K3SeO4H (P-43m)

K3SeO4H was derived from Cs3SO4F (P-43m; itself a constructed crystal) by replacing F by H, then replacing S by Se, then replacing Cs by K.

How was it computed?
Structure relaxed by r2SCAN in our DFT code. Also run on that structure: the hybrid HSE06 (VASP). Relaxed separately: PBEsol (our DFT code).

Computing times, on virtual CPUs of a shared AMD EPYC server
Method | k-points | One run
r2SCAN (our DFT code) | 4×4×4 | 18 s on 1 CPU
PBEsol (our DFT code) | 4×4×4 | 12 s on 1 CPU
r2SCAN+D4 (our DFT code) | 4×4×4 | 27 s on 1 CPU
revM06 (VASP) | 3×3×3 | not given
HSE06 (VASP) | 3×3×3 | not given
HSE06+BSE (VASP) | 7×7×7 | not given
One run is the wall time to compute the 9-atom cell from scratch, at fixed geometry with those k-points, plus any analysis of its bands, orbitals and charges, which differs between methods. The time of a method with +BSE in its name includes its semilocal bands and screening, but not the run whose gap it borrows.

Where are the atoms?
{"space_group": "P-43m (No. 215)", "abc_angstrom": [5.582, 5.582, 5.582], "angles": [90, 90, 90], "sites": [["O", "4e", 0.1708, 0.1708, 0.1708], ["H", "1b", 0.5, 0.5, 0.5], ["Se", "1a", 0, 0, 0], ["K", "3c", 0, 0.5, 0.5]]}

What does the calculation predict?
Property | r2SCAN | HSE06 | PBEsol
Band gap (eV) | 3.23 | 4.09 | 2.66
Formation energy (eV/atom) | −1.258 | n/a | −1.192
Volume per atom (Å³) | 19.32 | n/a | 19.15
Mean static permittivity | 5.5 | n/a | 6.1
Bulk modulus (GPa) | n/a | n/a | 26
Harmonic-mean electron mass (m_e) | 1.695 | n/a | 2.637

In r2SCAN the gap is indirect; the valence edge is mainly H s. In VASP, PBEsol gives a harmonic-mean electron mass of 3.433 m_e (while in our DFT code it gives 2.637 m_e). revM06 typically makes a semiconductor's gap 1.3 eV too wide. The hybrid revM06 in the program VASP disagrees on the band gap, giving 5.56 eV. Excitons were added by the Bethe-Salpeter equation (HSE06+BSE, in VASP), on r2SCAN bands moved rigidly to the gap of HSE06. In tests, such excitons' binding energies lay 10 to 90% above those of published calculations. The ions are held still. In a polar crystal their screening weakens the real binding, at times severalfold if it is well under 1 eV. The equation's k-mesh and limited bands can put its refractive index 5% off, or 10% near the absorption edge. HSE06's gap is often 1 to 3 eV too narrow in a wide-gap crystal, and about 1 eV in a thin film, which puts the excitons too low by as much, and an index up to 15% too high. In HSE06+BSE, the lowest direct exciton's binding energy is 1.65 eV, the lowest bright exciton's energy is 3.43 eV and the mean refractive index at 589 nm is 1.73. The binding energy counts from the smallest direct gap, and that exciton is dark or weak.

What is known of its stability?
At 0 K, r2SCAN finds no imaginary vibration at the zone centre, though the machine-learned potential MACE-MPA-0 finds a vibration that is very soft or unstable.